Relaxed structures from a DFT study of these cases, among others:
- an antiparallel bilayer of CdI2-type ZnCl2 on H-MoTe2 in AbA BaC stacking; sites lettered from the bottom, anions in capitals, strained to a common lattice
- an antiparallel bilayer of CdI2-type ZnCl2 on H-MoTe2 in AbA CbA stacking; sites lettered from the bottom, anions in capitals, strained to a common lattice
- an antiparallel bilayer of CdI2-type ZnCl2 on H-MoTe2 midway between AbA BaC and AbA CbA stacking; sites lettered from the bottom, anions in capitals, strained to a common lattice
- an antiparallel bilayer of CdI2-type ZnCl2 on H-MoTe2 in AbA AcB stacking; sites lettered from the bottom, anions in capitals, strained to a common lattice
- an antiparallel bilayer of CdI2-type ZnCl2 on H-MoTe2 sliding from AbA BaC to AbA CbA stacking; sites lettered from the bottom, anions in capitals, strained to a common lattice
- an antiparallel bilayer of CdI2-type ZnCl2 on H-MoTe2 with its upper layer shifted 1/6 of the cell's long diagonal from AbA AcB stacking; sites lettered from the bottom, anions in capitals, strained to a common lattice
- an antiparallel bilayer of CdI2-type ZnCl2 on H-MoTe2 with its upper layer shifted 5/12 of the cell's long diagonal from AbA AcB stacking; sites lettered from the bottom, anions in capitals, strained to a common lattice
- an antiparallel bilayer of CdI2-type ZnCl2 on H-MoTe2 with its upper layer shifted 7/12 of the cell's long diagonal from AbA AcB stacking; sites lettered from the bottom, anions in capitals, strained to a common lattice

They can include metastable forms, forms that only their symmetry keeps from distorting, and reference structures, such as a clean host or a free molecule. Many lattices were held, and may come from another functional.

A free-standing sheet (2 Cl, 1 Mo, 2 Te and 1 Zn atoms), relaxed in r2SCAN+rVV10:
6
Lattice="3.0593 -1.7663 0 3.0593 1.7663 0 0 0 24" pbc="T T F"
Te 0 0 6.847
Mo 2.04 0 8.646
Te 0 0 10.446
Cl 0 0 14.417
Zn 4.079 0 15.785
Cl 2.04 0 17.152

A free-standing sheet (2 Cl, 1 Mo, 2 Te and 1 Zn atoms), relaxed in r2SCAN+rVV10 with the layers' lateral shift held:
6
Lattice="3.0593 -1.7663 0 3.0593 1.7663 0 0 0 24" pbc="T T F"
Te 0.002 0 6.961
Mo 2.04 0 8.76
Te 6.116 0 10.56
Cl 1.033 0 14.302
Zn 5.093 0 15.671
Cl 3.052 0 17.038

A free-standing sheet (2 Cl, 1 Mo, 2 Te and 1 Zn atoms), relaxed in r2SCAN+rVV10:
6
Lattice="3.0593 -1.7663 0 3.0593 1.7663 0 0 0 24" pbc="T T F"
Te 0 0 7.119
Mo 2.04 0 8.918
Te 0 0 10.717
Cl 2.04 0 14.146
Zn 0 0 15.513
Cl 4.079 0 16.88

A free-standing sheet (2 Cl, 1 Mo, 2 Te and 1 Zn atoms), relaxed in r2SCAN+rVV10 with the layers' lateral shift held:
6
Lattice="3.0593 -1.7663 0 3.0593 1.7663 0 0 0 24" pbc="T T F"
Te 6.118 0 7.087
Mo 2.04 0 8.886
Te 0.001 0 10.686
Cl 2.546 0 14.177
Zn 0.511 0 15.544
Cl 4.592 0 16.912

A free-standing sheet (2 Cl, 1 Mo, 2 Te and 1 Zn atoms), relaxed in r2SCAN+rVV10 with the layers' lateral shift held:
6
Lattice="3.0593 -1.7663 0 3.0593 1.7663 0 0 0 24" pbc="T T F"
Te 0 0 7.065
Mo 2.04 0 8.864
Te 0 0 10.663
Cl 3.061 0 14.2
Zn 1.019 0 15.567
Cl 5.098 0 16.935

A free-standing sheet (2 Cl, 1 Mo, 2 Te and 1 Zn atoms), relaxed in r2SCAN+rVV10 with the layers' lateral shift held:
6
Lattice="3.0593 -1.7663 0 3.0593 1.7663 0 0 0 24" pbc="T T F"
Te 0.001 0 7.078
Mo 2.04 0 8.878
Te 6.118 0 10.677
Cl 3.574 0 14.186
Zn 1.528 0 15.553
Cl 5.606 0 16.921

A free-standing sheet (2 Cl, 1 Mo, 2 Te and 1 Zn atoms), relaxed in r2SCAN+rVV10:
6
Lattice="3.0593 -1.7663 0 3.0593 1.7663 0 0 0 24" pbc="T T F"
Te 0 0 7.1
Mo 2.04 0 8.899
Te 0 0 10.699
Cl 4.079 0 14.164
Zn 2.04 0 15.532
Cl 0 0 16.899

A free-standing sheet (2 Cl, 1 Mo, 2 Te and 1 Zn atoms), relaxed in r2SCAN+rVV10 with the layers' lateral shift held:
6
Lattice="3.0593 -1.7663 0 3.0593 1.7663 0 0 0 24" pbc="T T F"
Te 6.117 0 6.956
Mo 2.039 0 8.755
Te 0.002 0 10.555
Cl 5.086 0 14.308
Zn 3.064 0 15.676
Cl 1.028 0 17.044

A free-standing sheet (2 Cl, 1 Mo, 2 Te and 1 Zn atoms), relaxed in rev-vdW-DF2:
6
Lattice="3.0591 -1.7662 0 3.0591 1.7662 0 0 0 24" pbc="T T F"
Te 0 0 6.854
Mo 2.039 0 8.666
Te 0 0 10.479
Cl 0 0 14.372
Zn 4.079 0 15.76
Cl 2.039 0 17.146

A free-standing sheet (2 Cl, 1 Mo, 2 Te and 1 Zn atoms), relaxed in rev-vdW-DF2 with the layers' lateral shift held:
6
Lattice="3.0591 -1.7662 0 3.0591 1.7662 0 0 0 24" pbc="T T F"
Te 0.003 0 6.959
Mo 2.04 0 8.771
Te 6.115 0 10.584
Cl 1.033 0 14.267
Zn 5.095 0 15.656
Cl 3.05 0 17.041

A free-standing sheet (2 Cl, 1 Mo, 2 Te and 1 Zn atoms), relaxed in rev-vdW-DF2:
6
Lattice="3.0591 -1.7662 0 3.0591 1.7662 0 0 0 24" pbc="T T F"
Te 0 0 7.116
Mo 2.039 0 8.928
Te 0 0 10.741
Cl 2.039 0 14.111
Zn 0 0 15.498
Cl 4.079 0 16.884

A free-standing sheet (2 Cl, 1 Mo, 2 Te and 1 Zn atoms), relaxed in rev-vdW-DF2 with the layers' lateral shift held:
6
Lattice="3.0591 -1.7662 0 3.0591 1.7662 0 0 0 24" pbc="T T F"
Te 6.117 0 7.087
Mo 2.039 0 8.899
Te 0.001 0 10.712
Cl 2.546 0 14.14
Zn 0.511 0 15.528
Cl 4.591 0 16.914

A free-standing sheet (2 Cl, 1 Mo, 2 Te and 1 Zn atoms), relaxed in rev-vdW-DF2 with the layers' lateral shift held:
6
Lattice="3.0591 -1.7662 0 3.0591 1.7662 0 0 0 24" pbc="T T F"
Te 0 0 7.065
Mo 2.04 0 8.877
Te 0 0 10.69
Cl 3.061 0 14.162
Zn 1.019 0 15.549
Cl 5.097 0 16.935

A free-standing sheet (2 Cl, 1 Mo, 2 Te and 1 Zn atoms), relaxed in rev-vdW-DF2 with the layers' lateral shift held:
6
Lattice="3.0591 -1.7662 0 3.0591 1.7662 0 0 0 24" pbc="T T F"
Te 0.001 0 7.078
Mo 2.04 0 8.89
Te 6.117 0 10.703
Cl 3.575 0 14.149
Zn 1.528 0 15.537
Cl 5.604 0 16.923

A free-standing sheet (2 Cl, 1 Mo, 2 Te and 1 Zn atoms), relaxed in rev-vdW-DF2:
6
Lattice="3.0591 -1.7662 0 3.0591 1.7662 0 0 0 24" pbc="T T F"
Te 0 0 7.097
Mo 2.039 0 8.909
Te 0 0 10.722
Cl 4.079 0 14.129
Zn 2.039 0 15.518
Cl 0 0 16.903

A free-standing sheet (2 Cl, 1 Mo, 2 Te and 1 Zn atoms), relaxed in rev-vdW-DF2 with the layers' lateral shift held:
6
Lattice="3.0591 -1.7662 0 3.0591 1.7662 0 0 0 24" pbc="T T F"
Te 6.116 0 6.955
Mo 2.039 0 8.767
Te 0.003 0 10.58
Cl 5.084 0 14.272
Zn 3.063 0 15.66
Cl 1.03 0 17.046

A free-standing sheet (2 Cl, 1 Mo, 2 Te and 1 Zn atoms), relaxed in optB86b-vdW:
6
Lattice="3.0537 -1.763 0 3.0537 1.763 0 0 0 24" pbc="T T F"
Te 0 0 6.855
Mo 2.036 0 8.668
Te 0 0 10.483
Cl 0 0 14.371
Zn 4.072 0 15.76
Cl 2.036 0 17.146

A free-standing sheet (2 Cl, 1 Mo, 2 Te and 1 Zn atoms), relaxed in optB86b-vdW with the layers' lateral shift held:
6
Lattice="3.0537 -1.763 0 3.0537 1.763 0 0 0 24" pbc="T T F"
Te 0.003 0 6.959
Mo 2.036 0 8.773
Te 6.104 0 10.588
Cl 1.031 0 14.266
Zn 5.086 0 15.655
Cl 3.044 0 17.041

A free-standing sheet (2 Cl, 1 Mo, 2 Te and 1 Zn atoms), relaxed in optB86b-vdW:
6
Lattice="3.0537 -1.763 0 3.0537 1.763 0 0 0 24" pbc="T T F"
Te 0 0 7.114
Mo 2.036 0 8.927
Te 0 0 10.742
Cl 2.036 0 14.112
Zn 0 0 15.501
Cl 4.072 0 16.886

A free-standing sheet (2 Cl, 1 Mo, 2 Te and 1 Zn atoms), relaxed in optB86b-vdW with the layers' lateral shift held:
6
Lattice="3.0537 -1.763 0 3.0537 1.763 0 0 0 24" pbc="T T F"
Te 6.106 0 7.084
Mo 2.036 0 8.898
Te 0.001 0 10.712
Cl 2.542 0 14.142
Zn 0.51 0 15.53
Cl 4.583 0 16.916

A free-standing sheet (2 Cl, 1 Mo, 2 Te and 1 Zn atoms), relaxed in optB86b-vdW with the layers' lateral shift held:
6
Lattice="3.0537 -1.763 0 3.0537 1.763 0 0 0 24" pbc="T T F"
Te 0 0 7.062
Mo 2.036 0 8.875
Te 0 0 10.689
Cl 3.055 0 14.164
Zn 1.017 0 15.553
Cl 5.088 0 16.939

A free-standing sheet (2 Cl, 1 Mo, 2 Te and 1 Zn atoms), relaxed in optB86b-vdW with the layers' lateral shift held:
6
Lattice="3.0537 -1.763 0 3.0537 1.763 0 0 0 24" pbc="T T F"
Te 0.001 0 7.075
Mo 2.036 0 8.889
Te 6.106 0 10.703
Cl 3.568 0 14.151
Zn 1.525 0 15.539
Cl 5.594 0 16.925

A free-standing sheet (2 Cl, 1 Mo, 2 Te and 1 Zn atoms), relaxed in optB86b-vdW:
6
Lattice="3.0537 -1.763 0 3.0537 1.763 0 0 0 24" pbc="T T F"
Te 0 0 7.094
Mo 2.036 0 8.908
Te 0 0 10.722
Cl 4.072 0 14.132
Zn 2.036 0 15.521
Cl 0 0 16.906

A free-standing sheet (2 Cl, 1 Mo, 2 Te and 1 Zn atoms), relaxed in optB86b-vdW with the layers' lateral shift held:
6
Lattice="3.0537 -1.763 0 3.0537 1.763 0 0 0 24" pbc="T T F"
Te 6.105 0 6.955
Mo 2.035 0 8.768
Te 0.003 0 10.583
Cl 5.075 0 14.27
Zn 3.058 0 15.659
Cl 1.028 0 17.045

A free-standing sheet (2 Cl, 1 Mo, 2 Te and 1 Zn atoms), relaxed in LDA:
6
Lattice="3.0007 -1.7325 0 3.0007 1.7325 0 0 0 24" pbc="T T F"
Te 0 0 6.903
Mo 2 0 8.704
Te 0 0 10.505
Cl 0 0 14.386
Zn 4.001 0 15.743
Cl 2 0 17.097

A free-standing sheet (2 Cl, 1 Mo, 2 Te and 1 Zn atoms), relaxed in LDA with the layers' lateral shift held:
6
Lattice="3.0007 -1.7325 0 3.0007 1.7325 0 0 0 24" pbc="T T F"
Te 0.002 0 7.025
Mo 2.001 0 8.825
Te 6 0 10.626
Cl 1.008 0 14.265
Zn 4.999 0 15.622
Cl 2.995 0 16.976

A free-standing sheet (2 Cl, 1 Mo, 2 Te and 1 Zn atoms), relaxed in LDA:
6
Lattice="3.0007 -1.7325 0 3.0007 1.7325 0 0 0 24" pbc="T T F"
Te 0 0 7.207
Mo 2 0 9.008
Te 0 0 10.809
Cl 2 0 14.081
Zn 0 0 15.439
Cl 4.001 0 16.793

A free-standing sheet (2 Cl, 1 Mo, 2 Te and 1 Zn atoms), relaxed in LDA with the layers' lateral shift held:
6
Lattice="3.0007 -1.7325 0 3.0007 1.7325 0 0 0 24" pbc="T T F"
Te 6 0 7.174
Mo 2.001 0 8.974
Te 0.001 0 10.776
Cl 2.498 0 14.115
Zn 0.501 0 15.472
Cl 4.503 0 16.826

A free-standing sheet (2 Cl, 1 Mo, 2 Te and 1 Zn atoms), relaxed in LDA with the layers' lateral shift held:
6
Lattice="3.0007 -1.7325 0 3.0007 1.7325 0 0 0 24" pbc="T T F"
Te 0 0 7.139
Mo 2.001 0 8.939
Te 0 0 10.74
Cl 3.001 0 14.15
Zn 1 0 15.508
Cl 5.001 0 16.862

A free-standing sheet (2 Cl, 1 Mo, 2 Te and 1 Zn atoms), relaxed in LDA with the layers' lateral shift held:
6
Lattice="3.0007 -1.7325 0 3.0007 1.7325 0 0 0 24" pbc="T T F"
Te 0.001 0 7.149
Mo 2.001 0 8.95
Te 6.001 0 10.751
Cl 3.506 0 14.139
Zn 1.499 0 15.497
Cl 5.498 0 16.852

A free-standing sheet (2 Cl, 1 Mo, 2 Te and 1 Zn atoms), relaxed in LDA:
6
Lattice="3.0007 -1.7325 0 3.0007 1.7325 0 0 0 24" pbc="T T F"
Te 0 0 7.176
Mo 2 0 8.977
Te 0 0 10.778
Cl 4.001 0 14.112
Zn 2 0 15.47
Cl 0 0 16.824

A free-standing sheet (2 Cl, 1 Mo, 2 Te and 1 Zn atoms), relaxed in LDA with the layers' lateral shift held:
6
Lattice="3.0007 -1.7325 0 3.0007 1.7325 0 0 0 24" pbc="T T F"
Te 6 0 7.015
Mo 2 0 8.815
Te 0.002 0 10.617
Cl 4.993 0 14.274
Zn 3.003 0 15.631
Cl 1.006 0 16.986

A free-standing sheet (2 Cl, 1 Mo, 2 Te and 1 Zn atoms), relaxed in r2SCAN+rVV10 with the layers' lateral shift held:
6
Lattice="3.0593 -1.7663 0 3.0593 1.7663 0 0 0 24" pbc="T T F"
Te 3.059 1.763 7.021
Mo 2.04 0 8.82
Te 3.059 -1.763 10.62
Cl 3.061 0.434 14.244
Zn 1.019 0.443 15.612
Cl 5.098 0.447 16.979
